Relaxed structures from a DFT study of CH3CH(CH2)CH3 adsorbed on Al-terminated θ-CuAl2(001)

They can include metastable forms and reference structures, such as a clean host or a free molecule. Learned potentials proposed many of the starting structures, and made any amorphous part.

A slab (Al64C4Cu24H9), relaxed in rev-vdW-DF2 with the first 48 atoms held:
101
Lattice="12.0884 0 0 0 12.0884 0 0 0 25" pbc="T T F"
Al 3.979 0.957 6
Al 10.023 0.957 6
Al 0.957 2.065 6
Al 7.001 2.065 6
Al 5.088 3.979 6
Al 11.132 3.979 6
Al 2.065 5.088 6
Al 8.11 5.088 6
Al 3.979 7.001 6
Al 10.023 7.001 6
Al 0.957 8.11 6
Al 7.001 8.11 6
Al 5.088 10.023 6
Al 11.132 10.023 6
Al 2.065 11.132 6
Al 8.11 11.132 6
Cu 0 0 7.218
Cu 6.044 0 7.218
Cu 3.022 3.022 7.218
Cu 9.066 3.022 7.218
Cu 0 6.044 7.218
Cu 6.044 6.044 7.218
Cu 3.022 9.066 7.218
Cu 9.066 9.066 7.218
Al 2.065 0.957 8.435
Al 8.11 0.957 8.435
Al 5.088 2.065 8.435
Al 11.132 2.065 8.435
Al 0.957 3.979 8.435
Al 7.001 3.979 8.435
Al 3.979 5.088 8.435
Al 10.023 5.088 8.435
Al 2.065 7.001 8.435
Al 8.11 7.001 8.435
Al 5.088 8.11 8.435
Al 11.132 8.11 8.435
Al 0.957 10.023 8.435
Al 7.001 10.023 8.435
Al 3.979 11.132 8.435
Al 10.023 11.132 8.435
Cu 0 0 9.653
Cu 6.044 0 9.653
Cu 3.022 3.022 9.653
Cu 9.066 3.022 9.653
Cu 0 6.044 9.653
Cu 6.044 6.044 9.653
Cu 3.022 9.066 9.653
Cu 9.066 9.066 9.653
Al 3.969 0.945 10.818
Al 10.017 0.954 10.811
Al 0.941 2.081 10.812
Al 6.992 2.089 10.81
Al 5.101 3.979 10.819
Al 11.129 3.981 10.844
Al 2.068 5.094 10.811
Al 8.111 5.115 10.769
Al 3.964 6.983 10.802
Al 9.995 7 10.77
Al 0.933 8.118 10.81
Al 5.127 9.983 10.786
Al 11.131 10.009 10.819
Al 2.077 11.141 10.818
Al 8.127 11.146 10.802
Al 7.042 8.069 10.904
Cu 6.049 0.023 12.115
Cu 3.028 3.019 12.125
Cu 9.075 3.05 12.127
Cu 12.06 6.035 12.127
Cu 6.065 6.069 12.149
Cu 9.041 9.045 12.15
Cu 2.999 9.061 12.115
Cu 0.003 12.082 12.125
Al 9.793 5.317 12.975
Al 2.116 0.906 13.088
Al 8.15 0.948 13.094
Al 5.143 2.126 13.091
Al 11.166 2.091 13.106
Al 0.932 3.944 13.106
Al 6.995 3.991 13.102
Al 3.953 5.12 13.099
Al 2.074 6.961 13.094
Al 11.12 8.117 13.102
Al 5.083 8.167 13.065
Al 0.897 9.968 13.091
Al 6.943 10.027 13.066
Al 3.975 11.135 13.095
Al 9.99 11.157 13.099
Al 7.922 7.186 13.615
C 7.592 7.516 15.596
H 8.476 4.794 15.663
H 10.315 6.629 15.659
H 6.509 7.352 15.754
H 7.753 8.599 15.753
C 8.096 5.229 16.605
C 9.881 7.015 16.6
H 10.088 8.096 16.646
H 7.015 5.022 16.658
C 8.379 6.732 16.662
H 8.587 4.696 17.433
H 10.417 6.529 17.43
H 8.025 7.088 17.651

A slab (Al64C4Cu24H9), relaxed in rev-vdW-DF2 with the first 48 atoms held:
101
Lattice="12.0884 0 0 0 12.0884 0 0 0 25" pbc="T T F"
Al 3.979 0.957 6
Al 10.023 0.957 6
Al 0.957 2.065 6
Al 7.001 2.065 6
Al 5.088 3.979 6
Al 11.132 3.979 6
Al 2.065 5.088 6
Al 8.11 5.088 6
Al 3.979 7.001 6
Al 10.023 7.001 6
Al 0.957 8.11 6
Al 7.001 8.11 6
Al 5.088 10.023 6
Al 11.132 10.023 6
Al 2.065 11.132 6
Al 8.11 11.132 6
Cu 0 0 7.218
Cu 6.044 0 7.218
Cu 3.022 3.022 7.218
Cu 9.066 3.022 7.218
Cu 0 6.044 7.218
Cu 6.044 6.044 7.218
Cu 3.022 9.066 7.218
Cu 9.066 9.066 7.218
Al 2.065 0.957 8.435
Al 8.11 0.957 8.435
Al 5.088 2.065 8.435
Al 11.132 2.065 8.435
Al 0.957 3.979 8.435
Al 7.001 3.979 8.435
Al 3.979 5.088 8.435
Al 10.023 5.088 8.435
Al 2.065 7.001 8.435
Al 8.11 7.001 8.435
Al 5.088 8.11 8.435
Al 11.132 8.11 8.435
Al 0.957 10.023 8.435
Al 7.001 10.023 8.435
Al 3.979 11.132 8.435
Al 10.023 11.132 8.435
Cu 0 0 9.653
Cu 6.044 0 9.653
Cu 3.022 3.022 9.653
Cu 9.066 3.022 9.653
Cu 0 6.044 9.653
Cu 6.044 6.044 9.653
Cu 3.022 9.066 9.653
Cu 9.066 9.066 9.653
Al 3.972 0.946 10.823
Al 10.016 0.954 10.811
Al 0.94 2.083 10.81
Al 6.997 2.09 10.813
Al 5.109 3.978 10.816
Al 11.127 3.985 10.849
Al 2.068 5.094 10.806
Al 8.112 5.113 10.777
Al 3.962 6.986 10.803
Al 9.993 6.998 10.784
Al 0.934 8.115 10.815
Al 5.123 9.992 10.79
Al 11.132 10.006 10.819
Al 2.079 11.142 10.816
Al 8.124 11.148 10.802
Al 7.032 8.082 10.885
Cu 6.047 0.029 12.119
Cu 3.035 3.013 12.124
Cu 9.079 3.043 12.127
Cu 12.061 6.033 12.131
Cu 6.057 6.074 12.143
Cu 9.041 9.05 12.145
Cu 3.001 9.061 12.117
Cu 0.002 12.081 12.123
Al 9.803 5.298 13.006
Al 2.11 0.907 13.09
Al 8.15 0.946 13.097
Al 11.174 2.091 13.103
Al 5.173 2.154 13.083
Al 0.942 3.944 13.106
Al 7.029 4.026 13.132
Al 3.943 5.115 13.083
Al 2.076 6.958 13.095
Al 11.123 8.116 13.107
Al 5.09 8.182 13.064
Al 0.898 9.969 13.09
Al 6.954 10.042 13.078
Al 3.971 11.138 13.098
Al 9.991 11.158 13.098
Al 7.891 7.219 13.554
H 5.293 6.362 15.491
H 7.515 5.18 15.643
C 7.881 7.32 15.568
H 8.954 7.442 15.815
H 7.374 8.229 15.935
C 7.315 6.077 16.276
C 5.8 6.182 16.454
H 5.378 5.263 16.889
H 5.55 7.023 17.122
H 9.084 5.684 17.494
C 8 5.823 17.622
H 7.596 4.926 18.117
H 7.849 6.682 18.297

A slab (Al64C4Cu24H9), relaxed in rev-vdW-DF2 with the first 48 atoms held:
101
Lattice="12.0884 0 0 0 12.0884 0 0 0 25" pbc="T T F"
Al 3.979 0.957 6
Al 10.023 0.957 6
Al 0.957 2.065 6
Al 7.001 2.065 6
Al 5.088 3.979 6
Al 11.132 3.979 6
Al 2.065 5.088 6
Al 8.11 5.088 6
Al 3.979 7.001 6
Al 10.023 7.001 6
Al 0.957 8.11 6
Al 7.001 8.11 6
Al 5.088 10.023 6
Al 11.132 10.023 6
Al 2.065 11.132 6
Al 8.11 11.132 6
Cu 0 0 7.218
Cu 6.044 0 7.218
Cu 3.022 3.022 7.218
Cu 9.066 3.022 7.218
Cu 0 6.044 7.218
Cu 6.044 6.044 7.218
Cu 3.022 9.066 7.218
Cu 9.066 9.066 7.218
Al 2.065 0.957 8.435
Al 8.11 0.957 8.435
Al 5.088 2.065 8.435
Al 11.132 2.065 8.435
Al 0.957 3.979 8.435
Al 7.001 3.979 8.435
Al 3.979 5.088 8.435
Al 10.023 5.088 8.435
Al 2.065 7.001 8.435
Al 8.11 7.001 8.435
Al 5.088 8.11 8.435
Al 11.132 8.11 8.435
Al 0.957 10.023 8.435
Al 7.001 10.023 8.435
Al 3.979 11.132 8.435
Al 10.023 11.132 8.435
Cu 0 0 9.653
Cu 6.044 0 9.653
Cu 3.022 3.022 9.653
Cu 9.066 3.022 9.653
Cu 0 6.044 9.653
Cu 6.044 6.044 9.653
Cu 3.022 9.066 9.653
Cu 9.066 9.066 9.653
Al 3.981 0.959 10.844
Al 10.01 0.957 10.818
Al 0.954 2.071 10.811
Al 6.999 2.094 10.769
Al 5.114 3.978 10.769
Al 11.147 3.961 10.801
Al 2.09 5.095 10.811
Al 3.98 6.987 10.819
Al 9.983 6.961 10.786
Al 0.945 8.119 10.818
Al 6.984 8.124 10.803
Al 5.094 10.02 10.811
Al 11.142 10.011 10.817
Al 2.082 11.147 10.812
Al 8.119 11.155 10.809
Al 8.069 5.047 10.904
Cu 6.036 0.029 12.128
Cu 3.048 3.013 12.127
Cu 9.044 3.047 12.15
Cu 0.024 6.039 12.115
Cu 6.07 6.024 12.149
Cu 3.02 9.059 12.126
Cu 9.061 9.088 12.115
Cu 12.083 12.085 12.125
Al 5.316 2.296 12.974
Al 2.092 0.92 13.105
Al 8.121 0.964 13.096
Al 11.155 2.097 13.099
Al 0.946 3.937 13.093
Al 3.994 5.09 13.106
Al 10.028 5.144 13.065
Al 2.128 6.942 13.09
Al 8.167 7.004 13.066
Al 5.122 8.137 13.098
Al 11.135 8.113 13.094
Al 0.907 9.973 13.088
Al 6.962 10.016 13.094
Al 3.946 11.156 13.106
Al 9.971 11.188 13.092
Al 7.186 4.167 13.614
H 6.815 1.72 15.616
C 7.505 4.5 15.595
H 4.855 3.423 15.688
H 8.599 4.429 15.744
H 7.252 5.564 15.766
H 8.286 2.034 16.575
C 7.192 2.161 16.557
C 5.28 3.808 16.633
C 6.8 3.637 16.657
H 4.995 4.869 16.719
H 6.765 1.573 17.385
H 4.8 3.258 17.457
H 7.148 3.995 17.648

A slab (Al64C4Cu24H9), relaxed in rev-vdW-DF2 with the first 48 atoms held:
101
Lattice="12.0884 0 0 0 12.0884 0 0 0 25" pbc="T T F"
Al 3.979 0.957 6
Al 10.023 0.957 6
Al 0.957 2.065 6
Al 7.001 2.065 6
Al 5.088 3.979 6
Al 11.132 3.979 6
Al 2.065 5.088 6
Al 8.11 5.088 6
Al 3.979 7.001 6
Al 10.023 7.001 6
Al 0.957 8.11 6
Al 7.001 8.11 6
Al 5.088 10.023 6
Al 11.132 10.023 6
Al 2.065 11.132 6
Al 8.11 11.132 6
Cu 0 0 7.218
Cu 6.044 0 7.218
Cu 3.022 3.022 7.218
Cu 9.066 3.022 7.218
Cu 0 6.044 7.218
Cu 6.044 6.044 7.218
Cu 3.022 9.066 7.218
Cu 9.066 9.066 7.218
Al 2.065 0.957 8.435
Al 8.11 0.957 8.435
Al 5.088 2.065 8.435
Al 11.132 2.065 8.435
Al 0.957 3.979 8.435
Al 7.001 3.979 8.435
Al 3.979 5.088 8.435
Al 10.023 5.088 8.435
Al 2.065 7.001 8.435
Al 8.11 7.001 8.435
Al 5.088 8.11 8.435
Al 11.132 8.11 8.435
Al 0.957 10.023 8.435
Al 7.001 10.023 8.435
Al 3.979 11.132 8.435
Al 10.023 11.132 8.435
Cu 0 0 9.653
Cu 6.044 0 9.653
Cu 3.022 3.022 9.653
Cu 9.066 3.022 9.653
Cu 0 6.044 9.653
Cu 6.044 6.044 9.653
Cu 3.022 9.066 9.653
Cu 9.066 9.066 9.653
Al 3.963 0.943 10.803
Al 9.993 0.954 10.785
Al 0.934 2.071 10.814
Al 5.123 3.946 10.79
Al 11.132 3.962 10.819
Al 2.079 5.098 10.816
Al 8.125 5.103 10.802
Al 3.972 6.99 10.823
Al 10.017 6.998 10.811
Al 0.941 8.127 10.81
Al 6.997 8.133 10.813
Al 5.109 10.022 10.817
Al 11.127 10.029 10.849
Al 2.068 11.138 10.807
Al 8.112 11.157 10.776
Al 7.033 2.037 10.887
Cu 6.058 0.028 12.144
Cu 3.001 3.017 12.117
Cu 9.041 3.005 12.144
Cu 0.002 6.036 12.123
Cu 6.048 6.071 12.119
Cu 3.035 9.057 12.124
Cu 9.081 9.087 12.126
Cu 12.061 12.077 12.13
Al 9.803 11.342 13.007
Al 2.075 0.917 13.096
Al 5.087 2.132 13.069
Al 11.123 2.072 13.106
Al 0.899 3.925 13.089
Al 6.951 3.994 13.077
Al 3.972 5.094 13.098
Al 9.991 5.113 13.098
Al 2.111 6.951 13.09
Al 8.15 6.989 13.097
Al 11.175 8.135 13.103
Al 5.171 8.195 13.084
Al 0.941 9.988 13.106
Al 7.028 10.064 13.127
Al 3.941 11.161 13.083
Al 7.891 1.172 13.556
H 5.392 0.14 15.494
C 7.899 1.298 15.569
H 7.699 11.229 15.699
H 8.965 1.491 15.798
H 7.341 2.18 15.931
C 7.422 0.035 16.305
C 5.901 0.029 16.466
H 5.546 11.183 16.927
H 5.58 0.869 17.105
H 9.201 11.907 17.552
C 8.108 11.964 17.666
H 7.769 11.052 18.183
H 7.881 0.739 18.313

A slab (Al64C4Cu24H9), relaxed in rev-vdW-DF2 with the first 48 atoms held:
101
Lattice="12.0884 0 0 0 12.0884 0 0 0 25" pbc="T T F"
Al 3.979 0.957 6
Al 10.023 0.957 6
Al 0.957 2.065 6
Al 7.001 2.065 6
Al 5.088 3.979 6
Al 11.132 3.979 6
Al 2.065 5.088 6
Al 8.11 5.088 6
Al 3.979 7.001 6
Al 10.023 7.001 6
Al 0.957 8.11 6
Al 7.001 8.11 6
Al 5.088 10.023 6
Al 11.132 10.023 6
Al 2.065 11.132 6
Al 8.11 11.132 6
Cu 0 0 7.218
Cu 6.044 0 7.218
Cu 3.022 3.022 7.218
Cu 9.066 3.022 7.218
Cu 0 6.044 7.218
Cu 6.044 6.044 7.218
Cu 3.022 9.066 7.218
Cu 9.066 9.066 7.218
Al 2.065 0.957 8.435
Al 8.11 0.957 8.435
Al 5.088 2.065 8.435
Al 11.132 2.065 8.435
Al 0.957 3.979 8.435
Al 7.001 3.979 8.435
Al 3.979 5.088 8.435
Al 10.023 5.088 8.435
Al 2.065 7.001 8.435
Al 8.11 7.001 8.435
Al 5.088 8.11 8.435
Al 11.132 8.11 8.435
Al 0.957 10.023 8.435
Al 7.001 10.023 8.435
Al 3.979 11.132 8.435
Al 10.023 11.132 8.435
Cu 0 0 9.653
Cu 6.044 0 9.653
Cu 3.022 3.022 9.653
Cu 9.066 3.022 9.653
Cu 0 6.044 9.653
Cu 6.044 6.044 9.653
Cu 3.022 9.066 9.653
Cu 9.066 9.066 9.653
Al 3.97 0.945 10.818
Al 10.014 0.951 10.807
Al 0.941 2.083 10.811
Al 6.994 2.088 10.813
Al 5.104 3.979 10.819
Al 11.126 3.983 10.848
Al 2.066 5.093 10.811
Al 8.11 5.115 10.776
Al 3.962 6.982 10.8
Al 9.995 6.996 10.772
Al 0.934 8.117 10.81
Al 5.126 9.986 10.787
Al 11.133 10.007 10.815
Al 2.079 11.141 10.817
Al 8.123 11.143 10.805
Al 7.038 8.072 10.898
Cu 6.049 0.019 12.118
Cu 3.031 3.02 12.125
Cu 9.077 3.044 12.127
Cu 12.059 6.033 12.128
Cu 6.066 6.071 12.148
Cu 2.998 9.06 12.114
Cu 0.008 12.083 12.122
Cu 9.04 9.046 12.152
Al 9.796 5.31 12.995
Al 2.119 0.907 13.087
Al 8.149 0.943 13.095
Al 5.147 2.127 13.089
Al 11.169 2.087 13.104
Al 0.932 3.943 13.106
Al 7 3.991 13.107
Al 3.953 5.123 13.097
Al 2.072 6.96 13.094
Al 11.123 8.117 13.094
Al 5.079 8.166 13.064
Al 0.897 9.969 13.091
Al 6.941 10.024 13.075
Al 3.975 11.132 13.097
Al 9.996 11.166 13.087
Al 7.917 7.205 13.605
H 9.14 9.503 15.546
C 7.517 7.166 15.596
H 10.388 7.245 15.637
H 6.53 7.64 15.746
H 7.363 6.084 15.782
C 8.668 9.241 16.509
C 9.865 7.028 16.588
C 8.505 7.725 16.634
H 7.695 9.756 16.555
H 9.764 5.934 16.662
H 9.306 9.645 17.312
H 10.519 7.371 17.404
H 8.075 7.525 17.636
